Relaxed structures: Pm-3m LaAlO3(100) on F-43m ZnS(100)

4 cells of LaAlO3(100) on 4 of ZnS(100), with [010] along [01-1]; the film is strained by +0.6% and +0.6% in the plane and −0.2% along its normal. The learned potential PET-MAD placed the film on the substrate, for up to three pairs of terminations. DFT then relaxed up to 6 Å on each side of the interface, with the rest of the substrate held and the rest of the film rigid, and the same atoms of each slab alone.

The interface (20 Al, 20 La, 60 O, 28 S and 28 Zn atoms), relaxed in r2SCAN+rVV10:
156
Lattice="0 7.595 0 -7.595 0 0 0 0 50.4" pbc="T T F"
Zn -5.702 1.901 7.154
Zn -1.904 5.698 7.154
S -3.593 1.901 7.35
S -0.215 1.901 7.355
S -7.39 5.699 7.35
S -4.012 5.699 7.355
Zn -3.8 0.003 8.741
Zn -0.002 0.001 8.741
Zn -3.799 3.799 8.741
Zn -0.002 3.801 8.741
S -5.698 0.018 10.093
S -5.699 3.783 10.091
S -1.901 3.815 10.093
S -1.901 7.58 10.091
Zn -1.898 1.899 11.431
Zn -5.696 5.696 11.431
Zn -5.696 1.901 11.453
Zn -1.898 5.698 11.453
S -3.798 1.899 12.775
S 0 1.899 12.775
S -3.798 5.696 12.775
S 0 5.696 12.775
Zn -3.798 0 14.118
Zn 0 0 14.118
Zn -3.798 3.798 14.118
Zn 0 3.798 14.118
S -5.696 0 15.46
S -1.899 0 15.46
S -5.696 3.798 15.46
S -1.899 3.798 15.46
Zn -5.696 1.899 16.803
Zn -1.899 1.899 16.803
Zn -5.696 5.696 16.803
Zn -1.899 5.696 16.803
S -3.798 1.899 18.145
S 0 1.899 18.145
S -3.798 5.696 18.145
S 0 5.696 18.145
Zn -7.574 0 19.495
Zn -3.812 0 19.48
Zn -7.575 3.797 19.475
Zn -3.816 3.797 19.484
S -1.906 -0.001 20.793
S -1.892 3.795 20.773
S -5.704 3.795 20.852
S -5.681 7.594 20.867
Zn -1.918 1.904 22.105
Zn -1.917 5.688 22.102
Zn -5.671 1.904 22.219
Zn -5.673 5.687 22.216
S -0.058 1.722 23.521
S -3.723 5.508 23.542
S -0.059 5.865 23.521
S -3.722 2.083 23.551
Zn -0.127 3.793 24.152
Zn -4.053 7.591 24.27
O -5.772 7.591 25.072
O -0.087 3.793 26.163
La -5.824 1.841 26.293
O -4.068 3.817 26.327
La -5.819 5.735 26.289
O -3.496 7.582 26.334
La -2.018 1.852 26.385
La -2.024 5.717 26.378
O -0.555 7.594 26.404
O -5.828 7.569 28.021
O -2.024 3.771 28.117
O -3.953 1.881 28.193
O -0.119 1.911 28.181
Al -3.973 3.796 28.167
Al -0.126 3.795 28.216
O -3.904 5.711 28.218
O -0.168 5.678 28.184
Al -3.903 7.592 28.24
Al -0.18 7.591 28.215
O -5.865 3.819 28.312
O -2.049 0.025 28.516
O -4.075 0.004 30.107
La -5.841 1.893 30.098
La -2.052 1.921 30.116
O -3.891 3.79 30.082
O -0.209 3.795 30.101
La -5.84 5.702 30.097
La -2.05 5.677 30.113
O -0.016 7.591 30.088
O -5.845 -0.001 31.985
Al -3.946 -0.001 31.985
O -2.048 -0.001 31.985
Al -0.149 -0.001 31.985
O -3.946 1.898 31.985
O -0.149 1.898 31.985
O -5.845 3.797 31.985
Al -3.946 3.797 31.985
O -2.048 3.797 31.985
Al -0.149 3.797 31.985
O -3.946 5.696 31.985
O -0.149 5.696 31.985
O -3.946 -0.001 33.868
O -0.149 -0.001 33.868
La -5.845 1.898 33.868
La -2.048 1.898 33.868
O -3.946 3.797 33.868
O -0.149 3.797 33.868
La -5.845 5.696 33.868
La -2.048 5.696 33.868
O -5.845 -0.001 35.751
Al -3.946 -0.001 35.751
O -2.048 -0.001 35.751
Al -0.149 -0.001 35.751
O -3.946 1.898 35.751
O -0.149 1.898 35.751
O -5.845 3.797 35.751
Al -3.946 3.797 35.751
O -2.048 3.797 35.751
Al -0.149 3.797 35.751
O -3.946 5.696 35.751
O -0.149 5.696 35.751
O -3.946 -0.001 37.634
O -0.149 -0.001 37.634
La -5.845 1.898 37.634
La -2.048 1.898 37.634
O -3.946 3.797 37.634
O -0.149 3.797 37.634
La -5.845 5.696 37.634
La -2.048 5.696 37.634
O -5.844 7.589 39.365
O -3.932 1.906 39.51
O -0.159 1.905 39.51
O -5.844 3.798 39.541
Al -3.939 3.797 39.489
O -2.047 3.793 39.481
Al -0.154 3.797 39.489
O -3.927 5.688 39.51
O -0.165 5.688 39.51
Al -3.975 7.594 39.506
Al -0.118 7.594 39.506
O -2.046 0 39.63
O -7.473 0 41.382
O -4.211 0 41.381
La -5.846 1.964 41.414
La -2.049 1.979 41.406
O -3.89 3.798 41.39
O -0.201 3.798 41.389
La -5.847 5.63 41.415
La -2.049 5.614 41.406
O -2.048 7.594 42.976
Al -3.764 0 43.112
Al -0.333 0.001 43.111
O -5.844 3.796 43.184
Al -3.976 3.796 43.223
Al -0.12 3.796 43.222
O -4.068 1.784 43.273
O -0.027 1.786 43.273
O -2.047 3.797 43.266
O -4.07 5.81 43.275
O -0.025 5.811 43.274

The strained slab of Pm-3m LaAlO3(100) alone (20 Al, 20 La and 60 O atoms), relaxed in r2SCAN+rVV10:
100
Lattice="0 7.595 0 -7.595 0 0 0 0 32" pbc="T T F"
O -5.842 0.346 6.814
La -5.842 6.196 8.04
La -5.843 2.077 8.166
O -3.904 3.749 8.16
O -0.185 3.748 8.159
O -3.572 7.53 8.29
O -0.517 7.531 8.29
La -2.045 1.855 8.422
La -2.046 5.693 8.453
O -5.842 0.145 9.917
O -3.824 1.904 10.139
O -0.265 1.904 10.14
Al -3.982 3.817 10.098
Al -0.108 3.817 10.099
O -2.045 3.895 10.145
O -4.027 5.702 10.134
O -0.063 5.702 10.134
Al -3.918 0.007 10.155
Al -0.171 0.006 10.155
O -5.842 3.685 10.213
O -2.045 7.52 10.412
O -4.072 0.006 12.024
O -0.018 0.005 12.024
La -5.842 1.896 12.034
O -3.918 3.801 12.028
O -0.172 3.801 12.028
La -5.842 5.679 12.016
La -2.045 1.925 12.057
La -2.045 5.666 12.072
O -3.943 1.897 13.918
O -0.146 1.897 13.918
O -5.842 3.796 13.918
Al -3.943 3.796 13.918
O -2.045 3.796 13.918
Al -0.146 3.796 13.918
O -3.943 5.695 13.918
O -0.146 5.695 13.918
O -5.842 7.593 13.918
Al -3.943 7.593 13.918
O -2.045 7.593 13.918
Al -0.146 7.593 13.918
La -5.842 1.897 15.801
La -2.045 1.897 15.801
O -3.943 3.796 15.801
O -0.146 3.796 15.801
La -5.842 5.695 15.801
La -2.045 5.695 15.801
O -3.943 7.593 15.801
O -0.146 7.593 15.801
O -3.943 1.897 17.684
O -0.146 1.897 17.684
O -5.842 3.796 17.684
Al -3.943 3.796 17.684
O -2.045 3.796 17.684
Al -0.146 3.796 17.684
O -3.943 5.695 17.684
O -0.146 5.695 17.684
O -5.842 7.593 17.684
Al -3.943 7.593 17.684
O -2.045 7.593 17.684
Al -0.146 7.593 17.684
La -5.842 1.897 19.567
La -2.045 1.897 19.567
O -3.943 3.796 19.567
O -0.146 3.796 19.567
La -5.842 5.695 19.567
La -2.045 5.695 19.567
O -3.943 7.593 19.567
O -0.146 7.593 19.567
O -5.841 7.588 21.298
O -3.929 1.905 21.443
O -0.156 1.905 21.443
Al -3.936 3.796 21.422
O -2.044 3.792 21.414
Al -0.151 3.796 21.422
O -3.924 5.687 21.443
O -0.162 5.687 21.444
Al -3.972 7.593 21.439
Al -0.115 7.593 21.439
O -5.841 3.797 21.474
O -2.043 -0.001 21.563
La -5.843 1.963 23.347
La -2.046 1.978 23.339
O -3.887 3.797 23.323
O -0.198 3.797 23.322
La -5.844 5.629 23.348
La -2.046 5.613 23.339
O -7.47 7.594 23.315
O -4.208 7.594 23.314
O -2.045 7.593 24.909
Al -0.33 0 25.044
Al -3.761 7.594 25.045
O -5.841 3.795 25.117
O -4.064 1.783 25.206
O -0.024 1.785 25.206
Al -3.973 3.795 25.156
O -2.044 3.796 25.199
Al -0.117 3.795 25.155
O -4.067 5.809 25.208
O -0.022 5.811 25.207

The interface (20 Al, 20 La, 60 O, 28 S and 28 Zn atoms), relaxed in r2SCAN+rVV10:
156
Lattice="0 7.595 0 -7.595 0 0 0 0 50.4" pbc="T T F"
Zn -5.702 1.901 6.592
Zn -1.904 5.698 6.592
S -3.593 1.901 6.788
S -0.215 1.901 6.793
S -7.39 5.699 6.788
S -4.012 5.699 6.793
Zn -3.8 0.003 8.179
Zn -0.002 0.001 8.179
Zn -3.799 3.799 8.179
Zn -0.002 3.801 8.179
S -5.698 0.018 9.531
S -5.699 3.783 9.529
S -1.901 3.815 9.531
S -1.901 7.58 9.529
Zn -5.696 1.901 10.891
Zn -1.898 1.899 10.87
Zn -5.696 5.696 10.87
Zn -1.898 5.698 10.891
S -3.798 1.899 12.213
S 0 1.899 12.213
S -3.798 5.696 12.213
S 0 5.696 12.213
Zn -3.798 0 13.556
Zn 0 0 13.556
Zn -3.798 3.798 13.556
Zn 0 3.798 13.556
S -5.696 0 14.898
S -1.899 0 14.898
S -5.696 3.798 14.898
S -1.899 3.798 14.898
Zn -5.696 1.899 16.241
Zn -1.899 1.899 16.241
Zn -5.696 5.696 16.241
Zn -1.899 5.696 16.241
S -3.798 1.899 17.584
S 0 1.899 17.584
S -3.798 5.696 17.584
S 0 5.696 17.584
Zn -3.792 3.799 18.933
Zn -0.008 3.799 18.912
Zn -3.791 7.593 18.912
Zn -0.008 7.594 18.933
S -5.713 3.803 20.25
S -5.682 7.588 20.25
S -1.885 3.804 20.268
S -1.915 7.586 20.268
Zn -5.697 1.898 21.583
Zn -1.9 1.897 21.609
Zn -5.699 5.695 21.611
Zn -1.901 5.695 21.643
S -7.589 1.661 22.94
S -3.806 2.133 22.939
S -3.811 5.506 22.966
S -7.587 5.883 22.966
Zn -3.919 0.02 23.521
Zn -7.479 3.774 23.521
O -4.013 0.2 25.435
O -7.394 3.593 25.436
Al -3.834 5.54 25.547
Al -7.569 5.847 25.547
Al -0.192 1.822 25.629
Al -3.617 1.97 25.629
O -1.904 5.695 25.601
O -7.492 0.074 25.703
O -3.911 3.718 25.702
O -5.701 5.693 25.676
O -1.904 1.895 25.821
O -4.05 1.824 27.405
O -7.354 1.968 27.404
La -5.718 3.859 27.424
La -1.882 3.87 27.417
O -0.055 5.618 27.417
O -3.754 5.768 27.417
La -5.686 7.529 27.424
La -1.927 7.516 27.418
O -1.904 1.901 29.187
Al -7.573 1.9 29.298
Al -3.831 1.892 29.298
O -3.792 3.801 29.264
O -0.018 3.798 29.339
O -5.702 5.698 29.284
Al -3.795 5.699 29.322
O -1.905 5.689 29.334
Al -0.014 5.688 29.322
O -3.781 7.589 29.338
O -0.027 7.586 29.263
O -5.702 1.891 29.43
O -3.803 1.896 31.19
O -0.006 1.896 31.19
La -5.702 3.795 31.19
La -1.904 3.795 31.19
O -3.803 5.693 31.19
O -0.006 5.693 31.19
La -5.702 7.592 31.19
La -1.904 7.592 31.19
O -5.702 1.896 33.073
Al -3.803 1.896 33.073
O -1.904 1.896 33.073
Al -0.006 1.896 33.073
O -3.803 3.795 33.073
O -0.006 3.795 33.073
O -5.702 5.693 33.073
Al -3.803 5.693 33.073
O -1.904 5.693 33.073
Al -0.006 5.693 33.073
O -3.803 7.592 33.073
O -0.006 7.592 33.073
O -3.803 1.896 34.956
O -0.006 1.896 34.956
La -5.702 3.795 34.956
La -1.904 3.795 34.956
O -3.803 5.693 34.956
O -0.006 5.693 34.956
La -5.702 7.592 34.956
La -1.904 7.592 34.956
O -5.702 1.896 36.839
Al -3.803 1.896 36.839
O -1.904 1.896 36.839
Al -0.006 1.896 36.839
O -3.803 3.795 36.839
O -0.006 3.795 36.839
O -5.702 5.693 36.839
Al -3.803 5.693 36.839
O -1.904 5.693 36.839
Al -0.006 5.693 36.839
O -3.803 7.592 36.839
O -0.006 7.592 36.839
O -7.464 1.898 38.719
O -3.937 1.895 38.719
La -5.705 3.808 38.728
La -1.907 3.837 38.696
O -3.765 5.695 38.721
O -0.042 5.692 38.721
La -5.705 7.581 38.727
La -1.908 7.552 38.696
O -1.902 1.897 40.311
O -5.702 5.695 40.522
Al -3.775 1.896 40.58
Al -0.031 1.896 40.58
O -3.789 3.794 40.608
O -0.016 3.794 40.612
O -1.905 5.691 40.626
O -3.785 7.594 40.61
O -0.021 7.594 40.605
Al -7.557 5.694 40.662
Al -3.847 5.694 40.662
O -5.699 1.894 40.816
La -1.904 0.029 42.314
La -1.905 3.757 42.314
O -3.416 1.902 42.437
O -0.39 1.896 42.435
La -5.705 0.15 42.593
La -5.701 3.631 42.591
O -3.803 5.695 42.583
O -0.01 5.705 42.582
O -5.699 1.893 43.871

The strained slab of Pm-3m LaAlO3(100) alone (20 Al, 20 La and 60 O atoms), relaxed in r2SCAN+rVV10:
100
Lattice="0 7.595 0 -7.595 0 0 0 0 32" pbc="T T F"
O -7.475 0.115 6.832
O -3.933 0.115 6.832
O -7.478 3.676 6.831
O -3.931 3.676 6.831
O -1.907 5.694 6.846
Al -7.574 5.693 6.879
O -5.705 5.692 6.93
Al -3.835 5.693 6.879
Al -3.621 1.895 6.987
Al -0.193 1.895 6.987
O -1.907 1.894 7.132
O -7.335 1.896 8.719
O -4.075 1.896 8.718
La -5.704 3.856 8.685
La -1.907 3.873 8.695
O -3.752 5.692 8.713
O -0.062 5.692 8.713
La -5.705 7.533 8.685
La -1.907 7.513 8.696
O -1.907 1.908 10.47
Al -7.573 1.895 10.599
Al -3.836 1.895 10.599
O -3.802 3.8 10.594
O -0.012 3.8 10.594
O -5.704 5.705 10.563
Al -3.8 5.693 10.617
O -1.907 5.68 10.623
Al -0.014 5.693 10.617
O -3.776 7.585 10.593
O -0.038 7.585 10.593
O -5.705 1.881 10.739
O -3.806 1.895 12.48
O -0.008 1.895 12.48
La -5.705 3.794 12.48
La -1.907 3.794 12.48
O -3.806 5.693 12.48
O -0.008 5.693 12.48
La -5.705 7.592 12.48
La -1.907 7.592 12.48
O -5.705 1.895 14.363
Al -3.806 1.895 14.363
O -1.907 1.895 14.363
Al -0.008 1.895 14.363
O -3.806 3.794 14.363
O -0.008 3.794 14.363
O -5.705 5.693 14.363
Al -3.806 5.693 14.363
O -1.907 5.693 14.363
Al -0.008 5.693 14.363
O -3.806 7.592 14.363
O -0.008 7.592 14.363
O -3.806 1.895 16.246
O -0.008 1.895 16.246
La -5.705 3.794 16.246
La -1.907 3.794 16.246
O -3.806 5.693 16.246
O -0.008 5.693 16.246
La -5.705 7.592 16.246
La -1.907 7.592 16.246
O -5.705 1.895 18.129
Al -3.806 1.895 18.129
O -1.907 1.895 18.129
Al -0.008 1.895 18.129
O -3.806 3.794 18.129
O -0.008 3.794 18.129
O -5.705 5.693 18.129
Al -3.806 5.693 18.129
O -1.907 5.693 18.129
Al -0.008 5.693 18.129
O -3.806 7.592 18.129
O -0.008 7.592 18.129
O -7.467 1.897 20.009
O -3.939 1.894 20.009
La -5.708 3.808 20.018
La -1.91 3.837 19.986
O -3.768 5.694 20.011
O -0.044 5.692 20.012
La -5.708 7.58 20.016
La -1.91 7.551 19.986
O -1.905 1.897 21.601
O -5.704 5.694 21.812
Al -3.778 1.895 21.87
Al -0.034 1.895 21.87
O -3.792 3.793 21.898
O -0.019 3.794 21.902
O -1.907 5.69 21.916
O -3.788 7.594 21.901
O -0.023 7.594 21.895
Al -7.56 5.694 21.952
Al -3.85 5.693 21.952
O -5.702 1.893 22.106
La -1.906 0.029 23.604
La -1.907 3.756 23.604
O -3.419 1.901 23.727
O -0.393 1.896 23.725
La -5.708 0.149 23.883
La -5.704 3.631 23.881
O -3.806 5.695 23.872
O -0.013 5.704 23.872
O -5.702 1.893 25.161

The interface (20 Al, 20 La, 60 O, 28 S and 28 Zn atoms), relaxed in r2SCAN+rVV10:
156
Lattice="0 7.595 0 -7.595 0 0 0 0 51.2" pbc="T T F"
S -0.004 1.899 6.604
S -3.802 5.696 6.604
Zn -0.004 0.452 8.214
Zn -0.002 3.349 8.212
Zn -3.801 4.25 8.214
Zn -3.8 7.146 8.212
S -5.699 0.003 9.476
S -1.905 0.003 9.477
S -5.702 3.801 9.477
S -1.901 3.8 9.476
Zn -5.673 1.902 10.83
Zn -1.927 1.902 10.831
Zn -5.725 5.699 10.831
Zn -1.876 5.699 10.83
S -3.8 1.899 12.186
S -0.003 1.899 12.157
S -3.8 5.696 12.157
S -0.003 5.697 12.186
Zn -3.798 0 13.513
Zn 0 0 13.513
Zn -3.798 3.798 13.513
Zn 0 3.798 13.513
S -5.696 0 14.855
S -1.899 0 14.855
S -5.696 3.798 14.855
S -1.899 3.798 14.855
Zn -5.696 1.899 16.198
Zn -1.899 1.899 16.198
Zn -5.696 5.696 16.198
Zn -1.899 5.696 16.198
S -3.798 1.899 17.54
S 0 1.899 17.54
S -3.798 5.696 17.54
S 0 5.696 17.54
Zn -3.798 0 18.883
Zn 0 0 18.883
Zn -3.798 3.798 18.883
Zn 0 3.798 18.883
S -1.897 0.007 20.248
S -5.695 3.793 20.2
S -1.897 3.792 20.204
S -5.695 7.594 20.231
Zn -5.689 1.922 21.555
Zn -1.889 1.923 21.587
Zn -5.689 5.667 21.552
Zn -1.889 5.674 21.561
S -7.579 1.992 22.923
S -3.795 1.994 22.919
S -7.59 5.598 22.901
S -3.784 5.596 22.897
Zn -7.208 7.586 23.859
Zn -4.157 7.586 23.854
Zn -7.352 3.809 24.572
Zn -4.007 3.809 24.57
S -1.882 3.766 25.501
O -5.679 3.875 25.489
S -5.68 7.535 25.472
La -5.676 5.376 27.588
La -5.675 1.878 27.699
O -7.361 3.624 27.735
O -3.99 3.624 27.736
O -3.447 7.506 27.656
O -0.307 7.506 27.655
La -1.877 1.791 27.786
La -1.878 5.655 27.807
O -5.675 7.572 29.37
O -1.877 3.753 29.483
O -7.493 5.579 29.526
O -3.855 5.579 29.527
Al -7.574 7.473 29.543
Al -3.776 7.473 29.543
O -3.692 1.773 29.596
O -0.061 1.773 29.596
Al -7.554 3.676 29.595
Al -3.795 3.676 29.595
O -5.674 3.6 29.762
O -1.877 7.392 29.793
La -5.674 1.746 31.477
La -1.877 1.769 31.481
O -3.695 3.69 31.469
O -0.058 3.69 31.468
La -5.674 5.579 31.463
La -1.877 5.561 31.496
O -7.463 7.458 31.454
O -3.885 7.458 31.454
O -7.573 1.771 33.352
O -3.775 1.771 33.352
Al -7.573 3.67 33.352
O -5.674 3.67 33.352
Al -3.775 3.67 33.352
O -1.877 3.67 33.352
O -7.573 5.568 33.352
O -3.775 5.568 33.352
Al -7.573 7.467 33.352
O -5.674 7.467 33.352
Al -3.775 7.467 33.352
O -1.877 7.467 33.352
La -5.674 1.771 35.236
La -1.877 1.771 35.236
O -7.573 3.67 35.236
O -3.775 3.67 35.236
La -5.674 5.568 35.236
La -1.877 5.568 35.236
O -7.573 7.467 35.236
O -3.775 7.467 35.236
O -7.573 1.771 37.119
O -3.775 1.771 37.119
Al -7.573 3.67 37.119
O -5.674 3.67 37.119
Al -3.775 3.67 37.119
O -1.877 3.67 37.119
O -7.573 5.568 37.119
O -3.775 5.568 37.119
Al -7.573 7.467 37.119
O -5.674 7.467 37.119
Al -3.775 7.467 37.119
O -1.877 7.467 37.119
La -5.674 1.771 39.002
La -1.877 1.771 39.002
O -7.573 3.67 39.002
O -3.775 3.67 39.002
La -5.674 5.568 39.002
La -1.877 5.568 39.002
O -7.573 7.467 39.002
O -3.775 7.467 39.002
O -5.673 3.665 40.732
O -1.875 7.463 40.849
O -7.589 1.764 40.878
O -3.755 1.763 40.877
Al -7.542 3.669 40.874
Al -3.804 3.669 40.874
O -7.583 5.576 40.877
O -3.761 5.576 40.877
Al -7.578 7.467 40.856
O -5.673 7.468 40.908
Al -3.768 7.467 40.856
O -1.875 3.671 40.998
O -7.302 3.67 42.749
O -4.04 3.67 42.748
La -5.676 1.706 42.782
La -1.878 1.69 42.774
La -5.675 5.634 42.782
La -1.878 5.65 42.774
O -3.719 7.468 42.757
O -0.03 7.468 42.757
O -1.877 3.669 44.343
Al -3.593 3.67 44.48
Al -0.162 3.672 44.479
O -7.449 1.887 44.641
O -3.899 1.885 44.642
O -7.451 5.457 44.641
O -3.896 5.454 44.641
Al -7.544 7.467 44.59
O -5.673 7.466 44.552
Al -3.805 7.466 44.59
O -1.875 7.468 44.633
